Relaxed point defects in ThZnAsN (P4/nmm)

Each is one defect in a periodic cell, named by the atoms that it adds and removes. Nearby atoms may have rearranged, and its site needn't be the most stable one. Unless it was free, the lattice is the bulk crystal's, which may come from another functional.

One interstitial As atom (As17N16Th16Zn16, charge -2, atomic moments summing to 0.5 μB), loosely relaxed in r2SCAN:
65
Lattice="-8.1415 -8.1415 0 8.1415 -8.1415 0 0 -8.1415 9.136" pbc="T T T"
N 1.027 -9.155 0.008
Th 1.008 -15.279 1.05
Th -3.078 -11.185 1.094
Th 1.023 -11.2 1.141
Th 5.091 -11.201 1.112
Th -3.059 -7.128 1.053
Th 1.02 -7.108 1.128
Th 5.093 -7.112 1.118
Th 1.029 -3.052 1.08
As -5.138 -9.739 2.902
As -0.985 -17.301 2.969
As -5.094 -13.267 2.994
As -0.991 -13.221 2.963
As -1.115 -9.158 3.01
As 3.046 -9.116 3.006
As -1.038 -5.069 2.955
As 3.044 -15.267 3.15
As 3.059 -12.709 3.054
Zn -3.007 -17.255 4.522
Zn 1.109 -17.344 4.522
Zn -0.949 -15.267 4.477
Zn -3.017 -13.246 4.498
Zn 1.076 -13.199 4.536
Zn 5.057 -13.169 4.543
Zn -1.025 -11.201 4.531
Zn 7.131 -11.192 4.511
Zn -3.217 -9.274 4.521
Zn 0.968 -9.119 4.508
Zn -1.094 -7.115 4.497
Zn 3.059 -7.116 4.499
Zn 0.984 -5.102 4.502
Zn -5.095 -11.383 4.729
Zn 3.06 -10.965 4.764
Zn 3.13 -15.712 5.391
As 0.972 -19.365 6.137
As -3.006 -15.24 6.062
As -3 -11.244 6.15
As 0.958 -11.129 6.134
As 5.175 -11.106 6.14
As 1.016 -7.103 6.059
As 0.898 -15.184 6.195
As 5.28 -15.083 6.246
Th -1.015 -21.34 7.936
Th -5.089 -17.303 7.881
Th -5.089 -13.216 7.926
Th -1.003 -13.231 7.93
Th 3.067 -13.237 7.938
Th -1.034 -9.156 7.919
Th -0.983 -17.294 7.953
Th 3.055 -17.323 7.977
N -3.056 -17.305 9.047
N -5.09 -15.268 9.008
N 3.056 -11.195 9.011
N 1.01 -9.168 9.032
N 1.02 -21.353 9.084
N -1.003 -19.32 9.125
N 3.056 -19.344 9.097
N 5.087 -17.295 9.126
N -0.98 -15.259 9.119
N 3.063 -15.256 9.121
N 7.103 -15.257 9.077
N -3.056 -13.219 9.074
N 1.024 -13.232 9.092
N 5.083 -13.219 9.121
N -1.015 -11.194 9.088

One interstitial Th atom (As16N16Th17Zn16, charge +4), loosely relaxed in r2SCAN:
65
Lattice="-8.1415 -8.1415 0 8.1415 -8.1415 0 0 -8.1415 9.136" pbc="T T T"
N 3.039 -11.246 0.034
N -5.101 -7.128 0.125
N 0.987 -13.245 0.167
Th -3.099 -11.237 1.105
Th 5.274 -11.022 1.141
Th 1.057 -7.085 1.104
Th 5.034 -7.1 1.102
Th 1.049 -3.11 1.105
Th 0.761 -15.53 1.21
Th 2.98 -13.271 1.165
Th 0.791 -10.959 1.188
Th -2.84 -7.325 1.161
As -5.083 -13.232 2.927
As -1.046 -17.323 3.032
As -0.995 -13.242 2.994
As -1.023 -9.158 3.026
As 3.033 -9.188 2.989
As -5.113 -9.138 2.987
As -1.05 -5.097 2.985
As 3.093 -13.21 3.926
Zn -3.043 -13.239 4.449
Zn 1.021 -5.093 4.442
Zn 1.016 -17.318 4.544
Zn -5.096 -11.187 4.458
Zn -1.016 -11.203 4.55
Zn 5.068 -9.17 4.533
Zn -3.065 -9.148 4.506
Zn 3.048 -7.13 4.462
Zn -1.035 -15.271 4.563
Zn 7.139 -11.213 4.56
Zn 1.026 -9.145 4.551
Zn -0.985 -7.119 4.567
Zn 3.051 -15.481 4.826
Zn 0.808 -13.234 4.786
Zn 5.346 -13.237 4.83
Zn 3.052 -10.959 4.855
As 1.067 -19.382 6.089
As -3.088 -15.249 6.088
As -3.075 -11.209 6.067
As 1.077 -7.078 6.098
As 0.924 -15.353 6.197
As 5.197 -15.379 6.198
As 0.922 -11.112 6.206
As 5.202 -11.094 6.212
Th -4.96 -13.176 7.417
Th -1.019 -17.305 7.835
Th -1.024 -9.171 7.835
Th 3.044 -17.327 7.941
Th -1.021 -13.24 7.931
Th 3.065 -13.23 7.856
Th -0.979 -21.382 7.975
Th -5.098 -17.271 7.968
N -1.034 -19.313 9.093
N -3.038 -17.312 9.089
N 0.995 -17.284 9.078
N 5.089 -17.306 9.082
N -0.997 -15.283 9.083
N 3.052 -15.271 9.054
N 7.095 -15.307 9.093
N -3.114 -13.239 9.098
N 1.02 -13.236 9.055
N 5.09 -13.236 9.061
N -1.007 -11.194 9.083
N 3.052 -11.196 9.064
N 0.982 -9.192 9.084

One interstitial Zn atom (As16N16Th16Zn17, charge +2), loosely relaxed in r2SCAN:
65
Lattice="-8.1415 -8.1415 0 8.1415 -8.1415 0 0 -8.1415 9.136" pbc="T T T"
N 3.054 -11.265 0.01
N -3.125 -5.092 0.002
N 1.08 -13.238 0.072
N -5.09 -7.058 0.08
Th -3.069 -11.211 1.127
Th 5.142 -11.14 1.147
Th 1.034 -7.11 1.116
Th 5.064 -7.12 1.126
Th 1.023 -3.08 1.125
Th 0.898 -15.386 1.178
Zn 2.962 -13.328 1.192
Th 0.945 -11.108 1.158
Th -2.961 -7.202 1.16
As -1.033 -17.31 2.999
As -5.086 -13.222 2.958
As -1.012 -13.236 2.989
As -1.022 -9.165 2.994
As 3.049 -9.151 2.987
As -5.095 -9.149 2.991
As -1.012 -5.094 2.98
As 3.073 -13.196 3.437
Zn 1.013 -17.306 4.528
Zn -3.048 -13.234 4.491
Zn -5.09 -11.19 4.51
Zn -3.043 -9.158 4.529
Zn 1.014 -9.152 4.529
Zn 5.095 -9.157 4.538
Zn 3.054 -7.114 4.512
Zn 1.028 -5.09 4.49
Zn -1.031 -15.275 4.561
Zn -1.02 -11.194 4.553
Zn 7.137 -11.194 4.552
Zn -0.997 -7.134 4.553
Zn 3.058 -15.393 4.69
Zn 0.882 -13.234 4.666
Zn 5.263 -13.236 4.665
Zn 3.056 -11.022 4.71
As 1.042 -19.354 6.09
As -3.067 -15.256 6.1
As 0.984 -15.307 6.148
As -3.061 -11.208 6.089
As 1.049 -7.111 6.096
As 5.145 -15.305 6.151
As 0.983 -11.159 6.153
As 5.146 -11.162 6.154
Th -5.061 -13.206 7.688
Th -1.015 -17.306 7.918
Th 3.063 -13.226 7.925
Th -1.026 -9.173 7.91
Th -0.979 -21.376 7.987
Th -5.09 -17.271 7.991
Th 3.051 -17.323 7.961
Th -1.028 -13.236 7.966
N -1.011 -19.335 9.116
N -3.052 -17.297 9.11
N 1.015 -17.3 9.1
N 5.081 -17.312 9.101
N -1.01 -15.27 9.106
N 3.06 -15.269 9.088
N 7.118 -15.281 9.109
N 1.017 -13.231 9.085
N 5.095 -13.232 9.092
N -1.023 -11.201 9.108
N 3.056 -11.19 9.098
N 1.002 -9.17 9.105

N in place of one Th atom (As16N17Th15Zn16, charge -1), loosely relaxed in r2SCAN:
64
Lattice="-8.1415 -8.1415 0 8.1415 -8.1415 0 0 -8.1415 9.136" pbc="T T T"
N -5.154 -11.154 0.035
N -1.043 -11.182 0.028
N 3.102 -11.138 0.049
N -3.047 -9.185 0.024
N 1.012 -9.156 0.024
N -1.014 -7.126 0.027
N 5.125 -5.152 0.027
N -3.001 -5.04 0.044
N 3.066 -7.124 0.061
N 1.012 -5.076 0.055
N 0.229 -16.047 0.595
Th 1.033 -11.254 1.171
Th -3.048 -11.187 1.175
Th 5.1 -11.177 1.17
Th -3.114 -7.105 1.17
Th 0.996 -7.141 1.195
Th 5.087 -7.145 1.189
Th 0.988 -3.055 1.192
As -1.079 -17.347 3.039
As -5.1 -13.239 3.023
As -1.032 -13.225 2.985
As 3.09 -13.184 3.019
As -5.087 -9.177 2.984
As -1.027 -9.157 3.037
As 3.073 -9.136 3.042
As -1.008 -5.064 3.043
Zn 1.01 -17.28 4.475
Zn -0.999 -15.271 4.51
Zn 3.029 -15.262 4.497
Zn -3.03 -13.233 4.526
Zn 1.024 -13.244 4.477
Zn -5.082 -11.172 4.55
Zn -3.089 -9.179 4.535
Zn -1.064 -19.318 4.637
Zn -3.047 -17.333 4.615
Zn -5.086 -15.261 4.617
Zn -7.121 -13.216 4.588
Zn 5.079 -13.184 4.578
Zn -1.035 -11.232 4.564
Zn 3.088 -11.201 4.611
Zn 1.027 -9.155 4.553
Zn -1.026 -7.113 4.588
As 1.028 -19.3 6.107
As -3.01 -15.255 6.111
As 1.032 -15.252 6.091
As 5.069 -15.266 6.108
As -3.069 -11.221 6.141
As 1.023 -11.198 6.113
As 1.011 -7.125 6.142
As 5.079 -11.205 6.234
Th -1.153 -9.288 7.749
Th -0.909 -21.336 8.009
Th -1.023 -17.303 8.005
Th 3.02 -17.305 7.994
Th -5.061 -17.195 8.016
Th -1.023 -13.261 7.995
Th -5.105 -13.25 8.019
Th 3.057 -13.226 8.026
N 1.025 -21.171 8.983
N -4.891 -15.256 8.99
N 5.123 -17.256 9.083
N 7.343 -15.441 9.079
N -0.972 -11.152 9.088
N 0.834 -8.93 9.083

N in place of one Th atom (As16N17Th15Zn16, charge -3), loosely relaxed in r2SCAN:
64
Lattice="-8.1415 -8.1415 0 8.1415 -8.1415 0 0 -8.1415 9.136" pbc="T T T"
N -3.18 -13.227 0.145
N -5.087 -11.216 0.112
N -1.041 -11.239 0.071
N 3.075 -11.235 0.074
N -3.017 -9.211 0.094
N 1.013 -9.241 0.099
N 5.044 -9.21 0.095
N -0.969 -7.173 0.065
N 3.011 -7.172 0.066
N -2.931 -5.088 0.14
N 1.014 -5.118 0.131
N -1.015 -3.074 0.105
Th 1.014 -11.292 1.152
Th -3.068 -7.164 1.227
Th 1.017 -7.181 1.243
Th 5.099 -7.16 1.229
Th 1.015 -2.971 1.237
Th -3.083 -11.203 1.265
Th 5.111 -11.198 1.257
As -1.061 -17.333 3.039
As -1.021 -13.25 3.021
As 3.057 -13.241 3.026
As -5.095 -13.271 3.112
As -5.048 -9.213 3.053
As -1.018 -9.228 3.061
As 3.043 -9.231 3.06
As -1.019 -5.127 3.116
Zn 1.017 -17.232 4.483
Zn -0.979 -15.276 4.539
Zn 3.024 -15.28 4.536
Zn 1.022 -13.277 4.542
Zn -1.031 -19.334 4.649
Zn -5.067 -15.332 4.636
Zn -3.014 -13.242 4.594
Zn 5.054 -13.234 4.598
Zn -1.009 -11.272 4.628
Zn 3.055 -11.269 4.635
Zn 1.021 -9.283 4.591
Zn -3.049 -9.225 4.602
Zn 5.097 -9.219 4.6
Zn -1.026 -7.189 4.642
Zn 1.024 -5.125 4.598
Zn -5.05 -11.207 4.66
As 1.033 -19.217 6.108
As -2.978 -15.308 6.124
As 1.029 -15.287 6.129
As 5.03 -15.306 6.121
As 1.033 -7.288 6.119
As 1.029 -11.289 6.158
As -3.001 -11.23 6.209
As 5.065 -11.208 6.206
N 1.016 -21.287 7.432
Th -1.268 -21.433 7.975
Th -4.84 -13.29 7.968
Th -5.127 -17.261 8.09
Th -1.033 -17.347 8.067
Th 3.069 -17.345 8.067
Th -0.961 -13.232 8.098
Th 2.996 -13.228 8.104
Th -0.974 -9.125 8.091
N 1.017 -21.274 8.765
N -4.828 -15.244 9.029
N 6.861 -15.248 9.028
N 1.02 -9.325 9.065

N in place of one Th atom (As16N17Th15Zn16, charge -5), loosely relaxed in r2SCAN:
64
Lattice="-8.1415 -8.1415 0 8.1415 -8.1415 0 0 -8.1415 9.136" pbc="T T T"
N -3.16 -13.199 0.106
N -5.097 -11.189 0.078
N -1.071 -11.186 0.073
N 3.11 -11.184 0.078
N -3.032 -9.172 0.08
N 1.013 -9.185 0.081
N 5.057 -9.177 0.073
N -0.977 -7.129 0.063
N 3.02 -7.129 0.066
N -2.947 -5.054 0.095
N 1.015 -5.089 0.097
N -1 -3.045 0.073
Th 1.017 -11.311 1.146
Th -3.083 -11.178 1.231
Th 5.113 -11.17 1.227
Th -3.081 -7.115 1.216
Th 1.017 -7.141 1.232
Th 5.108 -7.117 1.226
Th 1.017 -2.951 1.221
As -1.024 -13.257 3.011
As 3.077 -13.242 3.027
As -1.094 -9.263 2.987
As 3.122 -9.271 2.979
As -5.063 -9.184 3.043
As -1.042 -17.337 3.05
As -5.164 -13.25 3.158
As -0.954 -5.106 3.165
Zn 1.02 -9.358 4.369
Zn 1.028 -17.273 4.547
Zn -0.988 -15.276 4.539
Zn 3.025 -15.271 4.538
Zn 3.077 -7.24 4.549
Zn 1.027 -13.283 4.55
Zn -3.038 -13.233 4.56
Zn 5.086 -13.223 4.588
Zn -1.031 -11.279 4.604
Zn 3.083 -11.267 4.608
Zn -5.087 -11.178 4.644
Zn -3.07 -9.214 4.607
Zn 5.104 -9.215 4.601
Zn -1.042 -7.235 4.563
Zn -1.005 -19.326 4.66
Zn -7.128 -13.321 4.895
As 1.025 -7.509 5.931
As -3.005 -15.286 6.106
As 1.02 -15.274 6.134
As 5.043 -15.286 6.117
As 1.031 -11.285 6.109
As 1.04 -19.207 6.162
As -3.021 -11.211 6.197
As 5.081 -11.193 6.209
N 1.018 -22.055 7.889
Th -1.135 -21.399 7.982
Th -4.969 -13.248 7.974
Th -1.035 -17.32 8.071
Th 3.069 -17.322 8.071
Th -5.147 -17.189 8.078
Th -0.985 -13.2 8.068
Th 3.023 -13.197 8.073
Th -0.951 -9.053 8.084
N 1.017 -21.242 9.009
N -4.808 -15.227 9.055
N 6.842 -15.234 9.066
N 1.022 -9.281 9.091

N in place of one Th atom (As16N17Th15Zn16, charge -4, atomic moments summing to 0.7 μB), loosely relaxed in r2SCAN:
64
Lattice="-8.1415 -8.1415 0 8.1415 -8.1415 0 0 -8.1415 9.136" pbc="T T T"
N 1.02 -13.175 0.041
N -3.153 -13.191 0.105
N -5.088 -11.184 0.072
N -1.046 -11.185 0.065
N 3.086 -11.176 0.071
N -3.027 -9.176 0.076
N 1.015 -9.177 0.088
N 5.056 -9.181 0.064
N -0.988 -7.124 0.059
N 3.027 -7.124 0.059
N 1.018 -5.072 0.091
N -2.956 -5.049 0.098
N -1.008 -3.039 0.067
Th 1.017 -11.264 1.186
Th -3.081 -11.169 1.232
Th 5.112 -11.164 1.226
Th -3.091 -7.12 1.206
Th 1.015 -7.122 1.216
Th 5.119 -7.122 1.206
Th 1.018 -2.924 1.199
As -1.031 -13.242 3.02
As 3.072 -13.235 3.03
As -1.079 -9.24 3.001
As 3.107 -9.24 2.99
As -1.037 -17.334 3.05
As -5.105 -13.252 3.088
As -5.07 -9.204 3.059
As -1.008 -5.094 3.098
Zn 1.023 -9.32 4.424
Zn -0.99 -15.281 4.546
Zn 3.021 -15.282 4.548
Zn 1.024 -13.302 4.534
Zn -1.025 -19.341 4.647
Zn 1.022 -17.348 4.555
Zn -3.028 -13.234 4.58
Zn 5.071 -13.222 4.586
Zn -1.03 -11.266 4.614
Zn 3.082 -11.254 4.618
Zn -5.07 -11.215 4.649
Zn -3.067 -9.217 4.603
Zn 5.109 -9.21 4.594
Zn -1.062 -7.202 4.563
Zn 3.099 -7.208 4.553
Zn 1.023 -5.182 4.656
As 1.027 -7.402 5.938
As -3.003 -15.287 6.115
As 1.019 -15.327 6.133
As 5.043 -15.279 6.115
As 1.031 -11.298 6.115
As 1.031 -19.362 6.162
As -3.025 -11.214 6.208
As 5.082 -11.188 6.21
Th -1.156 -21.396 8.019
Th -4.947 -13.244 8.012
N 1.02 -22.059 8.059
Th -1.032 -17.314 8.072
Th 3.069 -17.313 8.067
Th -5.14 -17.202 8.067
Th -0.985 -13.195 8.07
Th 3.025 -13.191 8.068
Th -0.959 -9.065 8.067
N -4.812 -15.234 9.029
N 6.848 -15.242 9.034
N 1.022 -9.275 9.055

N in place of one Zn atom (As16N17Th16Zn15, charge +1), loosely relaxed in r2SCAN:
64
Lattice="-8.1415 -8.1415 0 8.1415 -8.1415 0 0 -8.1415 9.136" pbc="T T T"
N -3.056 -13.248 0.028
N 0.996 -9.149 0.027
N 5.089 -9.141 0.029
N -1.031 -7.123 0.009
N 7.124 -7.124 0
N 0.995 -5.097 0.029
N 3.037 -7.124 0.16
Th 1.027 -15.266 1.133
Th -3.08 -11.188 1.149
Th -3.09 -7.123 1.14
Th 1.02 -11.197 1.152
Th 5.059 -11.203 1.151
Th 0.985 -7.123 1.209
Th 5.095 -7.123 1.202
Th 1.016 -3.049 1.152
As -1.025 -17.344 2.993
As -1.026 -13.185 2.991
As 3.028 -13.179 2.954
As -5.108 -9.209 2.953
As -1.034 -9.203 2.994
As -1.034 -5.043 2.993
As -5.101 -13.228 3.055
As 3.038 -9.158 3.054
Zn -1.103 -15.265 4.348
Zn -0.863 -7.122 4.322
Zn 1.083 -17.261 4.445
Zn 1.081 -13.267 4.448
Zn 5.005 -13.261 4.416
Zn -3.134 -9.127 4.419
Zn 5.086 -9.21 4.55
Zn -1.022 -19.335 4.636
Zn -5.08 -15.266 4.577
Zn -7.119 -13.174 4.559
Zn -3.054 -13.177 4.555
Zn -5.097 -11.156 4.59
Zn -1.024 -11.194 4.637
Zn 3.041 -11.23 4.589
Zn 1.021 -9.212 4.559
As 1.235 -15.266 5.941
As 4.887 -15.265 5.892
As 1.023 -19.291 6.119
As -2.941 -15.267 6.082
As 5.082 -11.251 6.109
As 1.02 -11.238 6.119
As -3.058 -11.137 6.113
As 0.938 -7.124 6.088
N 3.082 -15.269 6.457
Th -1.038 -21.367 7.994
Th -5.097 -17.326 7.967
Th -1.015 -17.296 7.989
Th 3.043 -17.24 8.008
Th 3.04 -13.293 8.006
Th -5.097 -13.208 7.965
Th -1.018 -13.231 7.996
Th -1.037 -9.162 7.985
N 1.007 -21.371 9.115
N 3.047 -19.354 9.13
N -5.096 -19.321 9.134
N -1.028 -19.33 9.121
N -3.064 -17.297 9.12
N -5.097 -15.266 9.081
N -3.066 -13.233 9.121
N -1.031 -11.194 9.121
N 1.006 -9.159 9.114

N in place of one Zn atom (As16N17Th16Zn15, charge -1), loosely relaxed in r2SCAN:
64
Lattice="-8.1415 -8.1415 0 8.1415 -8.1415 0 0 -8.1415 9.136" pbc="T T T"
N -1.011 -15.263 0.015
N 0.996 -9.147 0.015
N 5.09 -9.137 0.016
N -1.035 -7.123 0.021
N 0.994 -5.097 0.018
N 5.089 -5.108 0.015
N 3.04 -7.123 0.157
Th 1.037 -15.263 1.144
Th 1.028 -3.047 1.148
Th -3.085 -11.188 1.151
Th 1.033 -11.195 1.153
Th 5.054 -11.198 1.151
Th -3.096 -7.12 1.15
Th 0.997 -7.121 1.203
Th 5.092 -7.123 1.201
As 3.035 -13.168 2.933
As -5.104 -9.227 2.927
As -1.027 -17.342 2.997
As -5.098 -13.249 3.036
As -1.032 -13.179 2.991
As -1.036 -9.201 2.996
As 3.044 -9.14 3.041
As -1.033 -5.038 2.991
Zn -1.117 -15.259 4.34
Zn -0.88 -7.116 4.311
Zn 1.099 -17.237 4.467
Zn 1.09 -13.304 4.465
Zn 4.998 -13.301 4.457
Zn -5.094 -11.162 4.545
Zn 3.047 -11.233 4.547
Zn -3.148 -9.106 4.46
Zn -1.02 -19.338 4.643
Zn -7.114 -13.18 4.568
Zn -3.063 -13.183 4.57
Zn -1.023 -11.194 4.645
Zn 1.025 -9.215 4.568
Zn 5.081 -9.215 4.571
Zn 3.06 -7.124 4.553
As 4.931 -15.274 5.944
As 1.166 -15.272 5.976
As 1.032 -19.314 6.117
As -2.952 -15.27 6.092
As -3.065 -11.174 6.118
As 1.03 -11.225 6.117
As 5.079 -11.231 6.117
As 0.927 -7.126 6.087
N 3.066 -15.25 6.497
Th -1.039 -21.37 7.987
Th -5.097 -17.327 7.96
Th -1.011 -17.295 7.984
Th 3.046 -17.222 7.976
Th 3.042 -13.3 7.98
Th -5.098 -13.199 7.963
Th -1.012 -13.23 7.991
Th -1.039 -9.156 7.987
N 1.009 -21.37 9.109
N -1.024 -19.332 9.126
N 3.048 -19.344 9.12
N -3.063 -17.296 9.114
N -5.094 -15.264 9.088
N -3.065 -13.23 9.113
N -1.028 -11.192 9.127
N 3.048 -11.18 9.121
N 1.01 -9.155 9.108

N in place of one Zn atom (As16N17Th16Zn15, charge -3), loosely relaxed in r2SCAN:
64
Lattice="-8.1415 -8.1415 0 8.1415 -8.1415 0 0 -8.1415 9.136" pbc="T T T"
N -1.015 -15.272 0.044
N 1.052 -13.221 0.022
N -1.011 -11.201 0.027
N -7.102 -9.185 0.024
N -3.074 -9.186 0.027
N 1.019 -9.145 0.001
N 5.083 -9.148 0.004
N -1.017 -7.124 0.043
N -3.091 -5.08 0.018
N 1.013 -5.113 0.031
N 5.09 -5.116 0.026
N -1.008 -3.057 0.046
N 3.059 -7.145 0.056
Th 5.065 -11.193 1.148
Th 1.174 -15.264 1.249
Th -3.075 -11.204 1.168
Th 1.034 -11.189 1.151
Th -3.208 -7.123 1.25
Th 0.988 -7.136 1.186
Th 5.115 -7.137 1.19
Th 1.039 -3.059 1.18
N 3.057 -14.771 2.607
As -5.102 -13.419 3.047
As 3.033 -12.942 2.996
As -5.099 -9.46 3.015
As -0.996 -17.292 3.054
As -0.996 -13.221 3.056
As 3.048 -9.336 3.118
As -1.054 -9.149 3.053
As -1.059 -5.079 3.06
Zn -0.986 -19.323 4.585
Zn -2.992 -17.308 4.592
Zn 1.198 -17.157 4.58
Zn -0.97 -15.254 4.64
Zn -3.038 -13.253 4.568
Zn 1.121 -13.204 4.634
Zn 4.971 -13.215 4.616
Zn -5.093 -11.36 4.562
Zn -1.051 -11.174 4.58
Zn 0.961 -9.17 4.585
Zn -3.239 -9.01 4.566
Zn 3.054 -7.24 4.595
Zn -1.068 -7.114 4.644
Zn 0.994 -5.116 4.577
Zn 3.062 -11.169 4.901
As 1.031 -19.338 6.128
As -3.051 -15.267 6.14
As 1.038 -15.212 6.131
As 5.073 -15.214 6.13
As -3.05 -11.182 6.121
As 1.026 -7.138 6.135
As 0.947 -11.155 6.22
As 5.176 -11.161 6.227
Th -5.088 -13.22 7.939
Th -0.995 -21.401 8.022
Th -5.086 -17.334 7.964
Th -1.037 -17.274 8.021
Th 3.057 -17.273 7.957
Th -1.028 -13.258 8.026
Th 3.055 -13.287 7.998
Th -0.99 -9.144 8.022
N -5.084 -15.293 8.97
N 3.054 -19.306 9.085
N 3.056 -11.245 9.12

N in place of one Zn atom (As16N17Th16Zn15, charge -2, atomic moments summing to 0.6 μB), loosely relaxed in r2SCAN:
64
Lattice="-8.1415 -8.1415 0 8.1415 -8.1415 0 0 -8.1415 9.136" pbc="T T T"
N 1.039 -13.23 0.016
N -1.009 -11.206 0.025
N -3.065 -9.192 0.005
N 1.023 -9.158 0.019
N 5.079 -9.165 0.016
N -1.005 -7.135 0.038
N 7.114 -7.138 0.022
N -3.082 -5.094 0.018
N 1.018 -5.112 0.03
N 5.085 -5.11 0.026
N -1.015 -3.068 0.034
N 1.024 -1.053 0
N 3.058 -7.144 0.058
Th 1.105 -15.289 1.202
Th -3.068 -11.206 1.168
Th 1.022 -11.204 1.162
Th 5.078 -11.207 1.16
Th -3.148 -7.147 1.207
Th 0.993 -7.135 1.191
Th 5.112 -7.137 1.183
Th 1.03 -3.061 1.174
N 3.042 -14.848 2.595
As -0.997 -17.293 3.039
As -5.101 -13.33 3.045
As -1.007 -13.229 3.044
As -5.099 -9.324 3.022
As -1.052 -9.15 3.048
As 3.042 -13.067 3.112
As 3.051 -9.287 3.096
As -1.041 -5.089 3.054
Zn -0.98 -19.319 4.565
Zn -2.987 -17.288 4.581
Zn 1.155 -17.166 4.587
Zn -0.983 -15.257 4.637
Zn -3.039 -13.242 4.566
Zn 1.056 -13.234 4.649
Zn 5.045 -13.226 4.643
Zn -5.09 -11.28 4.592
Zn -1.055 -11.177 4.565
Zn 0.962 -9.155 4.578
Zn -3.196 -9.024 4.585
Zn 3.055 -7.187 4.601
Zn -1.052 -7.117 4.65
Zn 1.003 -5.103 4.578
Zn 3.064 -11.068 4.884
As 1.024 -19.328 6.133
As -3.058 -15.263 6.136
As 5.091 -15.228 6.15
As -3.044 -11.185 6.131
As 1.037 -7.133 6.138
As 1.012 -15.233 6.156
As 0.96 -11.177 6.192
As 5.167 -11.168 6.199
Th -1.008 -21.404 8.01
Th -5.086 -17.333 7.963
Th -1.014 -17.285 8.009
Th 3.054 -17.283 7.975
Th -1.018 -13.269 8.017
Th 3.053 -13.288 7.99
Th -5.088 -13.222 7.953
Th -1.014 -9.155 8.004
N -5.088 -15.294 9
N 3.054 -19.322 9.122
N 3.056 -11.239 9.126

As in place of one Th atom (As17N16Th15Zn16, charge -1), loosely relaxed in r2SCAN:
64
Lattice="-8.1415 -8.1415 0 8.1415 -8.1415 0 0 -8.1415 9.136" pbc="T T T"
N -3.041 -13.238 0.003
N -5.092 -11.185 0.012
N -0.999 -11.206 0.01
N 3.049 -11.203 0.01
N 1.018 -9.167 0.048
N -3.064 -9.147 0.007
N 5.101 -9.148 0.005
N -3.062 -5.096 0.005
N 1.017 -5.076 0.048
N -1.002 -3.041 0.012
N -1.022 -7.122 0.055
N 3.072 -7.122 0.054
As 1.009 -15.246 0.663
Th 1.019 -11.264 1.168
Th -3.055 -11.195 1.163
Th 5.086 -11.192 1.165
Th -3.127 -7.121 1.17
Th 1.022 -7.122 1.203
Th 5.16 -7.122 1.171
Th 1.018 -2.977 1.171
As -1.052 -17.316 3.033
As -5.075 -13.217 3.027
As -1.051 -13.212 3.034
As 3.083 -13.193 3.023
As -5.059 -9.189 3.019
As -1.033 -9.171 3.024
As 3.063 -9.171 3.026
As -1.032 -5.076 3.022
Zn 1.023 -17.284 4.493
Zn -1.014 -15.263 4.547
Zn 3.036 -15.263 4.521
Zn -7.12 -13.206 4.54
Zn 1.023 -13.241 4.497
Zn 1.02 -9.179 4.541
Zn -1.043 -19.322 4.599
Zn -3.043 -17.322 4.59
Zn -5.067 -15.266 4.566
Zn -3.042 -13.206 4.591
Zn 5.082 -13.193 4.574
Zn -5.058 -11.177 4.604
Zn -1.045 -11.207 4.602
Zn 3.082 -11.206 4.608
Zn -3.062 -9.188 4.575
Zn -1.039 -7.122 4.57
As 1.026 -19.32 6.118
As -3.041 -15.265 6.135
As 1.022 -15.264 6.104
As 5.072 -15.262 6.114
As 1.025 -11.208 6.121
As 1.026 -7.12 6.079
As -3.043 -11.188 6.199
As 5.1 -11.196 6.199
Th -1.015 -21.368 7.951
Th -5.087 -17.298 7.953
Th -1.005 -17.291 8.014
Th 3.05 -17.291 8.012
Th -5.078 -13.23 7.953
Th -1.004 -13.237 8.01
Th 3.049 -13.235 8.011
Th -1.009 -9.161 7.952
N -0.953 -23.404 9.089
N 1.019 -21.439 9.09
N -7.124 -17.243 9.085
N -5.147 -15.263 9.087

Th in place of one N atom (As16N15Th17Zn16, charge +1), loosely relaxed in r2SCAN:
64
Lattice="-8.1415 -8.1415 0 8.1415 -8.1415 0 0 -8.1415 9.136" pbc="T T T"
N -0.947 -11.254 0.014
N 3.126 -11.113 0.005
N 5.147 -9.114 0.008
N 5.148 -5.153 0.007
N 1.04 -5.108 0.007
N 3.127 -3.169 0.029
N -0.95 -3.017 0.026
N 3.074 -7.135 0.069
N -0.845 -15.273 0.203
N -6.987 -9.128 0.164
Th -3.037 -7.154 1.045
Th -2.973 -11.241 1.224
Th 1.08 -11.222 1.158
Th 5.156 -11.168 1.216
Th 0.995 -7.138 1.192
Th 5.091 -7.13 1.24
Th 1.091 -3.071 1.211
Th 0.655 -15.231 1.941
As -1.163 -5.049 2.841
As -1.116 -9.168 2.871
As 2.988 -13.272 2.984
As -5.043 -13.186 2.976
As 3.066 -9.191 2.996
As -5.126 -9.103 3
As -1.116 -17.341 3.164
As -1.107 -13.141 3.193
Zn -1.235 -7.099 4.263
Zn 0.955 -4.971 4.325
Zn 0.967 -9.172 4.436
Zn 5.027 -13.29 4.516
Zn 7.136 -11.307 4.51
Zn 3.043 -11.24 4.511
Zn -5.077 -11.141 4.513
Zn -3.089 -9.099 4.528
Zn 3.027 -7.107 4.481
Zn 3.039 -15.258 4.623
Zn -0.995 -11.029 4.555
Zn 1.012 -17.323 4.654
Zn -1.131 -15.252 4.705
Zn -3.137 -13.209 4.691
Zn 1.015 -13.157 4.688
Zn 5.005 -9.166 4.67
As 0.788 -7.008 5.64
As 1.035 -19.361 6.08
As 0.993 -15.255 6.138
As 5.108 -15.265 6.104
As 5.153 -11.314 6.071
As -3.015 -11.087 6.105
As 1.031 -11.115 6.123
As -3.197 -15.267 6.228
Th -4.814 -17.779 7.718
Th -4.851 -12.851 7.777
Th -0.996 -21.381 7.993
Th -0.947 -17.344 7.955
Th 3.103 -17.226 7.971
Th 3.099 -13.32 7.976
Th -0.945 -13.207 7.966
Th -0.986 -9.18 8.026
Th -6.391 -15.405 8.298
N 1.138 -21.428 9.09
N -3.009 -17.385 9.094
N 1.041 -17.305 9.129
N -1.02 -15.274 9.096
N -3.033 -13.185 9.079
